Relaxed structures: In0.8125Ga0.1875As0.6875P0.3125/In0.25Al0.6875Ga0.0625As0.9375P0.0625 on InP(001)

Each layer is strained to the substrate's lattice, and an alloy is one quasirandom cell.

Bulk In0.25Al0.6875Ga0.0625As0.9375P0.0625, strained in its (001) plane (11 Al, 15 As, 1 Ga, 4 In and 1 P atoms), relaxed in r2SCAN+rVV10:
32
Lattice="8.3226 0 0 0 8.3226 0 0 0 11.229" pbc="T T T"
Al 0.015 4.171 0.731
Al 4.146 4.174 0.727
In 0.013 8.307 0.74
Ga 4.145 8.305 0.743
As 2.087 4.169 2.096
As 6.235 4.155 2.07
As 2.179 0.003 2.234
As 6.142 0.01 2.208
Al 2.141 2.135 3.524
Al 6.181 2.132 3.519
Al 2.099 6.201 3.485
Al 6.222 6.198 3.479
As 0 2.177 4.82
P 4.161 2.193 4.847
As 0.009 6.147 4.798
As 4.152 6.133 4.829
In 4.141 0.028 6.255
Al 4.149 4.132 6.253
Al 0.017 4.173 6.281
In 0.021 8.311 6.288
As 6.226 4.253 7.598
As 2.103 4.153 7.685
As 6.233 8.229 7.797
As 2.09 0.005 7.883
Al 2.099 2.124 9.148
In 6.223 2.132 9.149
Al 2.102 6.195 9.138
Al 6.219 6.189 9.136
As 8.321 6.13 10.467
As 4.064 2.088 10.635
As 0.099 2.185 10.552
As 4.159 6.225 10.551

A superlattice of the two layers (17 Al, 40 As, 7 Ga, 24 In and 8 P atoms), relaxed in r2SCAN:
96
Lattice="8.3226 0 0 0 8.3226 0 0 0 34.8454" pbc="T T T"
In 4.181 0.035 0.619
In 8.293 8.316 0.645
Ga 4.143 4.13 0.701
In 0.017 4.164 0.697
P 2.183 4.137 2.077
As 2.084 0.027 2.152
As 6.146 4.232 2.183
As 6.229 8.24 2.24
In 2.112 6.186 3.602
In 2.102 2.142 3.68
In 6.23 2.084 3.709
Ga 6.209 6.232 3.656
As 4.242 6.247 5.132
As 8.24 6.234 5.066
As 0.004 2.076 5.253
As 4.164 2.07 5.284
In 8.281 4.218 6.729
In 4.201 4.206 6.762
In 0.004 8.254 6.774
In 4.147 8.271 6.805
As 2.068 4.178 8.252
P 2.073 8.294 8.283
As 6.253 4.273 8.372
As 6.238 8.203 8.397
In 2.059 2.051 9.779
In 6.27 2.096 9.82
In 2.09 6.26 9.812
Ga 6.232 6.216 9.872
P 4.245 6.156 11.243
P 8.234 6.239 11.18
P 0.006 2.079 11.295
As 4.162 2.175 11.364
In 0.014 4.201 12.721
Ga 4.151 4.256 12.713
In 4.203 8.244 12.732
In 8.276 8.282 12.702
P 2.198 4.214 14.087
As 6.133 4.274 14.204
As 2.071 8.301 14.216
As 6.248 8.215 14.35
In 2.141 2.171 15.634
In 6.2 2.124 15.718
In 2.11 6.178 15.717
Ga 6.21 6.203 15.756
As 0.028 2.206 17.184
As 8.234 6.126 17.168
As 4.149 2.083 17.327
As 4.245 6.241 17.269
In 8.316 0.008 18.623
Al 4.181 4.171 18.639
Al 8.305 4.159 18.634
Ga 4.173 8.314 18.672
As 2.086 4.169 19.972
As 6.238 4.151 20.02
As 2.171 0.009 20.119
As 6.157 0.019 20.149
Al 2.142 2.14 21.425
Al 2.097 6.201 21.378
Al 6.228 6.202 21.413
Al 6.182 2.133 21.463
As 0.011 2.179 22.746
As 0.021 6.147 22.72
As 4.142 6.135 22.744
P 4.151 2.193 22.774
In 4.134 0.025 24.186
Al 4.143 4.135 24.179
Al 0.023 4.175 24.206
In 0.028 8.312 24.214
As 6.229 4.254 25.523
As 2.099 4.155 25.619
As 6.236 8.23 25.725
As 2.088 0.006 25.822
Al 2.094 2.127 27.087
In 6.228 2.135 27.084
Al 2.097 6.195 27.077
Al 6.223 6.188 27.07
As 8.321 6.131 28.419
As 0.101 2.183 28.506
As 4.158 6.219 28.479
As 4.063 2.097 28.565
Al 0.019 4.17 29.917
Al 4.14 4.176 29.9
In 0.015 8.305 29.938
Ga 4.144 8.304 29.888
As 6.228 4.157 31.243
As 2.092 4.17 31.295
As 2.208 0 31.41
As 6.113 0.009 31.374
Al 2.167 2.125 32.718
Al 6.153 2.134 32.687
Al 2.12 6.209 32.685
Al 6.198 6.197 32.651
As 8.306 2.092 33.932
As 8.314 6.229 33.926
P 4.176 2.212 34.074
As 4.165 6.117 34.066
